Relaxed structures from a DFT study of CHCHC adsorbed on Al-terminated γ-TiAl(110)

They can include metastable forms and reference structures, such as a clean host or a free molecule. Learned potentials proposed many of the starting structures, and made any amorphous part.

A slab (Al48C3H2Ti36), relaxed in rev-vdW-DF2 with the first 48 atoms held:
89
Lattice="12.1905 0 0 -4.0635 11.2331 0 0 0 25" pbc="T T F"
Al 0 1.404 6
Al 4.064 1.404 6
Al 8.127 1.404 6
Al 0 4.212 6
Al 4.064 4.212 6
Al 8.127 4.212 6
Al 0 7.021 6
Al 4.064 7.021 6
Al 8.127 7.021 6
Al 0 9.829 6
Al 4.064 9.829 6
Al 8.127 9.829 6
Ti 2.032 0 7.404
Ti 6.095 0 7.404
Ti 10.159 0 7.404
Ti 2.032 2.808 7.404
Ti 6.095 2.808 7.404
Ti 10.159 2.808 7.404
Ti -2.032 5.617 7.404
Ti 2.032 5.617 7.404
Ti 6.095 5.617 7.404
Ti -2.032 8.425 7.404
Ti 2.032 8.425 7.404
Ti 6.095 8.425 7.404
Al 0 1.404 8.808
Al 4.064 1.404 8.808
Al 8.127 1.404 8.808
Al 0 4.212 8.808
Al 4.064 4.212 8.808
Al 8.127 4.212 8.808
Al 0 7.021 8.808
Al 4.064 7.021 8.808
Al 8.127 7.021 8.808
Al 0 9.829 8.808
Al 4.064 9.829 8.808
Al 8.127 9.829 8.808
Ti 2.032 0 10.212
Ti 6.095 0 10.212
Ti 10.159 0 10.212
Ti 2.032 2.808 10.212
Ti 6.095 2.808 10.212
Ti 10.159 2.808 10.212
Ti -2.032 5.617 10.212
Ti 2.032 5.617 10.212
Ti 6.095 5.617 10.212
Ti -2.032 8.425 10.212
Ti 2.032 8.425 10.212
Ti 6.095 8.425 10.212
Al 0.004 1.413 11.632
Al 4.069 1.398 11.617
Al 8.125 1.396 11.633
Al -0.002 4.211 11.64
Al 4.067 4.22 11.624
Al 8.137 4.219 11.639
Al 0.001 7.016 11.638
Al 4.069 7.032 11.644
Al 8.135 7.011 11.62
Al 0 9.815 11.646
Al 4.064 9.818 11.649
Al 8.116 9.858 11.6
Ti 2.044 0.002 13.032
Ti 2.08 2.796 13.043
Ti 6.084 2.802 13.008
Ti 6.105 5.612 13.047
Ti -2.11 8.5 13.015
Ti 10.162 0.017 13.06
Ti 10.134 2.821 13.057
Ti 2.036 5.609 13.054
Ti 1.999 8.406 13.1
Ti 6.165 8.429 13.072
Ti 2.001 11.213 13.057
Ti -2.037 5.644 13.167
Al -0.009 1.442 14.34
Al 0.05 4.165 14.341
Al 4.08 4.221 14.347
Al 4.068 9.815 14.349
Al 4.116 1.415 14.354
Al 8.106 1.383 14.351
Al 8.069 4.147 14.355
Al 8.05 6.938 14.396
Al 0.1 6.972 14.43
Al 4.082 7.031 14.351
Al 8.044 9.894 14.364
Al 0.112 9.822 14.483
C -1.982 7.076 14.662
C -1.862 9.603 15.044
C -2.325 8.253 15.395
H -2.122 10.359 15.801
H 9.153 8.188 16.246

A slab (Al48C3H2Ti36), relaxed in rev-vdW-DF2 with the first 48 atoms held:
89
Lattice="12.1905 0 0 -4.0635 11.2331 0 0 0 25" pbc="T T F"
Al 0 1.404 6
Al 4.064 1.404 6
Al 8.127 1.404 6
Al 0 4.212 6
Al 4.064 4.212 6
Al 8.127 4.212 6
Al 0 7.021 6
Al 4.064 7.021 6
Al 8.127 7.021 6
Al 0 9.829 6
Al 4.064 9.829 6
Al 8.127 9.829 6
Ti 2.032 0 7.404
Ti 6.095 0 7.404
Ti 10.159 0 7.404
Ti 2.032 2.808 7.404
Ti 6.095 2.808 7.404
Ti 10.159 2.808 7.404
Ti -2.032 5.617 7.404
Ti 2.032 5.617 7.404
Ti 6.095 5.617 7.404
Ti -2.032 8.425 7.404
Ti 2.032 8.425 7.404
Ti 6.095 8.425 7.404
Al 0 1.404 8.808
Al 4.064 1.404 8.808
Al 8.127 1.404 8.808
Al 0 4.212 8.808
Al 4.064 4.212 8.808
Al 8.127 4.212 8.808
Al 0 7.021 8.808
Al 4.064 7.021 8.808
Al 8.127 7.021 8.808
Al 0 9.829 8.808
Al 4.064 9.829 8.808
Al 8.127 9.829 8.808
Ti 2.032 0 10.212
Ti 6.095 0 10.212
Ti 10.159 0 10.212
Ti 2.032 2.808 10.212
Ti 6.095 2.808 10.212
Ti 10.159 2.808 10.212
Ti -2.032 5.617 10.212
Ti 2.032 5.617 10.212
Ti 6.095 5.617 10.212
Ti -2.032 8.425 10.212
Ti 2.032 8.425 10.212
Ti 6.095 8.425 10.212
Al 0.008 1.393 11.609
Al 4.066 1.421 11.633
Al 8.127 1.411 11.639
Al -0.006 4.197 11.605
Al -0.008 7.032 11.602
Al 4.07 7.021 11.642
Al -0.003 9.846 11.619
Al 4.063 9.834 11.64
Al 8.138 9.809 11.619
Al 4.065 4.234 11.678
Al 8.124 4.222 11.665
Al 8.115 6.989 11.66
Ti 1.944 5.634 12.933
Ti 6.074 0.029 13.039
Ti 2.009 2.795 13.022
Ti 10.208 2.78 13.049
Ti -2.004 8.404 13.02
Ti 6.13 8.433 13.036
Ti 1.981 8.454 13.029
Ti -2.048 11.218 13.012
Ti 6.161 11.217 13.029
Ti -1.959 5.604 13.062
Ti 6.081 2.856 13.151
Ti 5.993 5.67 13.35
Al 8.212 1.349 14.332
Al 3.95 7.182 14.336
Al 4.05 9.865 14.341
Al 0.031 1.384 14.351
Al 4.015 1.362 14.352
Al 8.332 4.144 14.41
Al 0.045 4.204 14.362
Al 0.02 7.026 14.359
Al 8.198 7.026 14.354
Al -0.015 9.842 14.351
Al 8.165 9.804 14.358
Al 3.754 4.073 14.563
C 6.281 4.038 14.752
C 4.617 5.577 15.55
C 5.946 5.045 15.676
H 4.27 6.192 16.402
H 6.615 5.384 16.481

A slab (Al48C3H2Ti36), relaxed in rev-vdW-DF2 with the first 48 atoms held:
89
Lattice="12.1905 0 0 -4.0635 11.2331 0 0 0 25" pbc="T T F"
Al 0 1.404 6
Al 4.064 1.404 6
Al 8.127 1.404 6
Al 0 4.212 6
Al 4.064 4.212 6
Al 8.127 4.212 6
Al 0 7.021 6
Al 4.064 7.021 6
Al 8.127 7.021 6
Al 0 9.829 6
Al 4.064 9.829 6
Al 8.127 9.829 6
Ti 2.032 0 7.404
Ti 6.095 0 7.404
Ti 10.159 0 7.404
Ti 2.032 2.808 7.404
Ti 6.095 2.808 7.404
Ti 10.159 2.808 7.404
Ti -2.032 5.617 7.404
Ti 2.032 5.617 7.404
Ti 6.095 5.617 7.404
Ti -2.032 8.425 7.404
Ti 2.032 8.425 7.404
Ti 6.095 8.425 7.404
Al 0 1.404 8.808
Al 4.064 1.404 8.808
Al 8.127 1.404 8.808
Al 0 4.212 8.808
Al 4.064 4.212 8.808
Al 8.127 4.212 8.808
Al 0 7.021 8.808
Al 4.064 7.021 8.808
Al 8.127 7.021 8.808
Al 0 9.829 8.808
Al 4.064 9.829 8.808
Al 8.127 9.829 8.808
Ti 2.032 0 10.212
Ti 6.095 0 10.212
Ti 10.159 0 10.212
Ti 2.032 2.808 10.212
Ti 6.095 2.808 10.212
Ti 10.159 2.808 10.212
Ti -2.032 5.617 10.212
Ti 2.032 5.617 10.212
Ti 6.095 5.617 10.212
Ti -2.032 8.425 10.212
Ti 2.032 8.425 10.212
Ti 6.095 8.425 10.212
Al -0.008 1.412 11.631
Al 4.063 1.4 11.624
Al 8.129 1.391 11.627
Al -0.015 4.213 11.647
Al 4.065 4.216 11.629
Al 8.128 4.217 11.627
Al -0.009 7.001 11.622
Al 4.058 7.027 11.645
Al 8.126 7.027 11.634
Al 0.01 9.849 11.6
Al 4.061 9.814 11.648
Al 8.126 9.826 11.648
Ti 2.034 0.002 13.039
Ti 2.063 2.793 13.05
Ti 6.104 2.803 13.011
Ti 10.105 2.815 13.047
Ti 6.11 5.622 13.042
Ti -1.955 8.502 13.015
Ti 2.024 11.228 13.049
Ti 2.028 5.59 13.061
Ti 1.961 8.41 13.073
Ti 6.126 8.415 13.098
Ti 6.113 11.226 13.065
Ti 10.136 5.649 13.165
Al -0.05 1.422 14.344
Al 4.098 1.433 14.35
Al 0.029 4.14 14.342
Al 4.082 4.216 14.344
Al 4.052 9.807 14.349
Al 8.117 1.377 14.353
Al 8.067 4.17 14.355
Al 0.067 6.921 14.393
Al 4.053 7.024 14.351
Al 8.019 6.986 14.432
Al 0.09 9.88 14.365
Al 8.008 9.833 14.483
C -2.089 7.077 14.663
C -2.209 9.605 15.041
C -1.749 8.255 15.396
H -1.937 10.363 15.793
H -1.039 8.19 16.25

A slab (Al48C3H2Ti36), relaxed in rev-vdW-DF2 with the first 48 atoms held:
89
Lattice="12.1905 0 0 -4.0635 11.2331 0 0 0 25" pbc="T T F"
Al 0 1.404 6
Al 4.064 1.404 6
Al 8.127 1.404 6
Al 0 4.212 6
Al 4.064 4.212 6
Al 8.127 4.212 6
Al 0 7.021 6
Al 4.064 7.021 6
Al 8.127 7.021 6
Al 0 9.829 6
Al 4.064 9.829 6
Al 8.127 9.829 6
Ti 2.032 0 7.404
Ti 6.095 0 7.404
Ti 10.159 0 7.404
Ti 2.032 2.808 7.404
Ti 6.095 2.808 7.404
Ti 10.159 2.808 7.404
Ti -2.032 5.617 7.404
Ti 2.032 5.617 7.404
Ti 6.095 5.617 7.404
Ti -2.032 8.425 7.404
Ti 2.032 8.425 7.404
Ti 6.095 8.425 7.404
Al 0 1.404 8.808
Al 4.064 1.404 8.808
Al 8.127 1.404 8.808
Al 0 4.212 8.808
Al 4.064 4.212 8.808
Al 8.127 4.212 8.808
Al 0 7.021 8.808
Al 4.064 7.021 8.808
Al 8.127 7.021 8.808
Al 0 9.829 8.808
Al 4.064 9.829 8.808
Al 8.127 9.829 8.808
Ti 2.032 0 10.212
Ti 6.095 0 10.212
Ti 10.159 0 10.212
Ti 2.032 2.808 10.212
Ti 6.095 2.808 10.212
Ti 10.159 2.808 10.212
Ti -2.032 5.617 10.212
Ti 2.032 5.617 10.212
Ti 6.095 5.617 10.212
Ti -2.032 8.425 10.212
Ti 2.032 8.425 10.212
Ti 6.095 8.425 10.212
Al -0.006 1.397 11.635
Al 4.06 1.407 11.625
Al 8.132 1.4 11.641
Al 0.006 4.209 11.628
Al 4.045 4.198 11.613
Al 0.012 7.024 11.63
Al 4.048 7.035 11.637
Al 8.147 7.021 11.608
Al 0.003 9.823 11.63
Al 4.069 9.824 11.643
Al 8.121 9.819 11.642
Al 8.131 4.22 11.656
Ti 6.06 5.618 12.919
Ti 2.049 0.003 13.027
Ti 2.013 2.815 13.039
Ti 6.092 2.803 13.027
Ti -1.976 5.614 12.984
Ti -2.034 8.429 13.046
Ti 2.001 11.22 13.037
Ti 10.158 2.803 13.055
Ti 2.031 5.615 13.092
Ti 2.038 8.422 13.074
Ti 6.098 11.207 13.062
Ti 6.101 8.377 13.155
Al 4.066 4.194 14.328
Al 0 1.404 14.36
Al 4.066 1.41 14.354
Al 8.13 1.396 14.366
Al -0.023 4.211 14.368
Al -0.029 7.022 14.369
Al -0.008 9.825 14.358
Al 4.021 9.854 14.359
Al 8.168 9.86 14.36
Al 8.097 4.186 14.492
Al 4.03 7.016 14.454
Al 8.284 7.075 14.467
C 6.102 6.827 14.668
C 7.821 5.582 15.944
C 6.721 6.466 15.916
H 6.417 6.981 16.844
H 8.377 5.52 16.891

A slab (Al48C3H2Ti36), relaxed in rev-vdW-DF2 with the first 48 atoms held:
89
Lattice="12.1905 0 0 -4.0635 11.2331 0 0 0 25" pbc="T T F"
Al 0 1.404 6
Al 4.064 1.404 6
Al 8.127 1.404 6
Al 0 4.212 6
Al 4.064 4.212 6
Al 8.127 4.212 6
Al 0 7.021 6
Al 4.064 7.021 6
Al 8.127 7.021 6
Al 0 9.829 6
Al 4.064 9.829 6
Al 8.127 9.829 6
Ti 2.032 0 7.404
Ti 6.095 0 7.404
Ti 10.159 0 7.404
Ti 2.032 2.808 7.404
Ti 6.095 2.808 7.404
Ti 10.159 2.808 7.404
Ti -2.032 5.617 7.404
Ti 2.032 5.617 7.404
Ti 6.095 5.617 7.404
Ti -2.032 8.425 7.404
Ti 2.032 8.425 7.404
Ti 6.095 8.425 7.404
Al 0 1.404 8.808
Al 4.064 1.404 8.808
Al 8.127 1.404 8.808
Al 0 4.212 8.808
Al 4.064 4.212 8.808
Al 8.127 4.212 8.808
Al 0 7.021 8.808
Al 4.064 7.021 8.808
Al 8.127 7.021 8.808
Al 0 9.829 8.808
Al 4.064 9.829 8.808
Al 8.127 9.829 8.808
Ti 2.032 0 10.212
Ti 6.095 0 10.212
Ti 10.159 0 10.212
Ti 2.032 2.808 10.212
Ti 6.095 2.808 10.212
Ti 10.159 2.808 10.212
Ti -2.032 5.617 10.212
Ti 2.032 5.617 10.212
Ti 6.095 5.617 10.212
Ti -2.032 8.425 10.212
Ti 2.032 8.425 10.212
Ti 6.095 8.425 10.212
Al 0.001 1.427 11.604
Al 4.056 1.4 11.628
Al 8.129 1.418 11.632
Al 4.063 4.187 11.635
Al 0.024 6.987 11.64
Al 8.095 6.993 11.648
Al -0.015 9.827 11.611
Al 4.073 9.844 11.64
Al 8.134 9.813 11.601
Al 0.034 4.241 11.657
Al 8.096 4.223 11.655
Al 4.071 7.045 11.654
Ti 6.073 0.019 13.022
Ti 10.251 0.035 12.994
Ti 2.009 2.774 13.006
Ti -2.026 8.359 13.017
Ti 1.972 8.458 12.968
Ti 6.165 8.475 13.022
Ti -2.098 11.187 12.983
Ti 6.067 2.81 13.095
Ti 10.179 2.862 13.066
Ti 10.119 5.618 13.068
Ti 5.92 5.602 13.316
Ti 2.463 5.599 13.469
Al 3.963 1.162 14.341
Al 0.018 1.424 14.345
Al 8.208 1.42 14.316
Al 0.074 6.967 14.339
Al -0.025 9.758 14.335
Al 8.145 9.823 14.348
Al 4.103 10.026 14.326
Al 8.203 4.236 14.396
Al 0.084 4.258 14.356
Al 8.124 7.037 14.366
Al 4.032 7.538 14.432
Al 3.903 3.689 14.589
C 4.094 5.648 14.819
C 5.975 4.043 14.994
C 5.307 5.262 15.483
H 6.495 3.496 15.803
H 5.702 5.79 16.36
